Relaxed crystal structures

Ti4SiN3 (P63/mmc), relaxed in PBEsol:
{"group": "P6_3/mmc", "cell": {"a": 2.969, "c": 22.394}, "sites": [["Ti", "4e", 0, 0, 0.1599], ["Ti", "4f", "1/3", "2/3", 0.0551], ["Si", "2c", "1/3", "2/3", 0.25], ["N", "2a", 0, 0, 0], ["N", "4f", "1/3", "2/3", 0.6088]]}
